Relaxed point defects in CNbTa (P3m1)

Each is one defect in a periodic cell, named by the atoms that it adds and removes. Nearby atoms may have rearranged, and its site needn't be the most stable one. Unless it was free, the lattice is the bulk crystal's, which may come from another functional.

Al in place of one Ta atom (AlC18Nb18Ta17), relaxed in r2SCAN:
54
Lattice="-9.3644 0 0 4.6822 -8.1098 0 0 0 9.9274" pbc="T T T"
C -6.24 -5.408 0.003
C -0.003 -5.408 0.003
C -7.804 -2.7 0.003
Nb -4.686 -6.306 1.269
Nb -1.557 -6.306 1.269
Nb 1.561 -6.311 1.263
Nb -6.24 -3.603 1.263
Nb -3.121 -3.607 1.262
Nb -0.003 -3.603 1.263
Nb -7.804 -0.905 1.269
Nb -4.684 -0.9 1.262
Nb -1.559 -0.9 1.262
Al -3.121 -7.209 3.65
Ta -0.028 -7.213 3.732
Ta 3.15 -7.213 3.732
Ta -4.664 -4.528 3.732
Ta -1.579 -4.528 3.732
Ta 1.561 -4.505 3.728
Ta -6.253 -1.775 3.732
Ta -3.121 -1.802 3.725
Ta 0.01 -1.775 3.732
C 1.561 -8.106 4.954
C -6.239 -5.409 4.956
C -3.121 -5.383 4.969
C -0.004 -5.409 4.956
C -7.804 -2.699 4.956
C -4.685 -2.705 4.954
C -1.557 -2.705 4.954
C -6.222 -0.012 4.969
C -0.021 -0.012 4.969
Nb -4.662 -6.319 6.21
Nb -1.581 -6.319 6.21
Nb 1.561 -6.309 6.218
Nb -6.242 -3.604 6.218
Nb -3.121 -3.594 6.238
Nb -0.001 -3.604 6.218
Nb -7.804 -0.878 6.21
Nb -4.673 -0.906 6.238
Nb -1.57 -0.906 6.238
Ta -3.121 -7.209 8.692
Ta -0.004 -7.208 8.69
Ta 3.126 -7.208 8.69
Ta -4.681 -4.51 8.69
Ta -1.562 -4.51 8.69
Ta 1.561 -4.505 8.699
Ta -6.246 -1.799 8.69
Ta -3.121 -1.802 8.691
Ta 0.003 -1.799 8.69
C -4.679 -8.108 9.922
C -1.564 -8.108 9.922
C 1.561 -8.108 9.924
C -3.121 -5.41 9.922
C -4.684 -2.704 9.924
C -1.559 -2.704 9.924

Al in place of one Nb atom (AlC18Nb17Ta18), relaxed in r2SCAN:
54
Lattice="-9.3644 0 0 4.6822 -8.1098 0 0 0 9.9274" pbc="T T T"
C 0 -5.409 0.003
C -7.802 -2.702 0.003
C -1.563 -2.702 0.003
Al -4.682 -6.308 1.34
Nb -1.594 -6.306 1.256
Nb 1.594 -6.306 1.256
Nb -6.228 -3.634 1.256
Nb -3.136 -3.634 1.256
Nb 0 -3.604 1.264
Nb -7.822 -0.873 1.256
Nb -4.682 -0.901 1.254
Nb -1.542 -0.873 1.256
Ta -3.122 -7.208 3.716
Ta 0 -7.205 3.723
Ta 3.122 -7.208 3.716
Ta -4.682 -4.506 3.716
Ta -1.561 -4.506 3.726
Ta 1.561 -4.506 3.726
Ta -6.246 -1.804 3.723
Ta -3.118 -1.804 3.723
Ta 0 -1.801 3.726
C -4.682 -8.106 4.96
C -1.563 -8.109 4.951
C 1.563 -8.109 4.951
C -6.24 -5.408 4.96
C -3.124 -5.408 4.96
C 0 -5.41 4.96
C -7.801 -2.702 4.96
C -4.682 -2.706 4.951
C -1.564 -2.702 4.96
Nb -4.682 -6.308 6.224
Nb -1.565 -6.308 6.223
Nb 1.565 -6.308 6.223
Nb -6.24 -3.608 6.223
Nb -3.124 -3.608 6.223
Nb 0 -3.604 6.222
Nb -7.806 -0.897 6.223
Nb -4.682 -0.901 6.219
Nb -1.559 -0.897 6.223
Ta -3.14 -7.198 8.704
Ta 0 -7.206 8.697
Ta 3.14 -7.198 8.704
Ta -4.682 -4.527 8.704
Ta -1.554 -4.501 8.683
Ta 1.554 -4.501 8.683
Ta -6.245 -1.804 8.697
Ta -3.119 -1.804 8.697
Ta 0 -1.81 8.683
C -1.564 -8.108 9.926
C 1.564 -8.108 9.926
C -3.106 -5.398 9.915
C 3.106 -5.398 9.915
C -4.682 -2.707 9.926
C 0 -0.018 9.915

Al in place of one C atom (AlC17Nb18Ta18), relaxed in r2SCAN:
54
Lattice="-9.3644 0 0 4.6822 -8.1098 0 0 0 9.9274" pbc="T T T"
C 0 -5.407 0.003
Al 0 0 0.076
Nb -1.567 -6.311 1.258
Nb 1.567 -6.311 1.258
Nb -6.237 -3.601 1.257
Nb -3.128 -3.601 1.257
Nb 0 -3.597 1.258
Nb -4.682 -0.908 1.257
Nb -4.682 -6.126 1.379
Nb -7.646 -0.992 1.379
Nb -1.718 -0.992 1.379
Ta -3.119 -7.207 3.735
Ta 0 -7.218 3.705
Ta 3.119 -7.207 3.735
Ta -1.569 -4.501 3.705
Ta 1.569 -4.501 3.705
Ta 0 -1.805 3.735
Ta -4.682 -4.49 3.751
Ta -6.23 -1.81 3.751
Ta -3.134 -1.81 3.751
C 0 -5.407 4.923
C -1.556 -8.108 4.961
C 1.556 -8.108 4.961
C -3.117 -5.403 4.961
C 3.117 -5.403 4.961
C -4.682 -2.703 4.994
C -1.561 -2.709 4.961
C 1.561 -2.709 4.961
C 0 0 4.959
Nb -4.682 -6.303 6.212
Nb -1.549 -6.301 6.201
Nb 1.549 -6.301 6.201
Nb -6.25 -3.609 6.243
Nb -3.114 -3.609 6.243
Nb 0 -3.618 6.201
Nb -7.8 -0.903 6.212
Nb -4.682 -0.892 6.243
Nb -1.564 -0.903 6.212
Ta -2.992 -7.134 8.581
Ta 2.992 -7.134 8.581
Ta 0 -1.952 8.581
Ta 0 -7.203 8.686
Ta -4.682 -4.51 8.685
Ta -1.556 -4.508 8.686
Ta 1.556 -4.508 8.686
Ta -6.247 -1.8 8.685
Ta -3.117 -1.8 8.685
C -3.113 -5.392 9.918
C 3.113 -5.392 9.918
C -4.682 -2.703 9.91
C -1.569 -2.718 9.918
C 1.569 -2.718 9.918
C -6.226 0.001 9.918
C -3.138 0.001 9.918
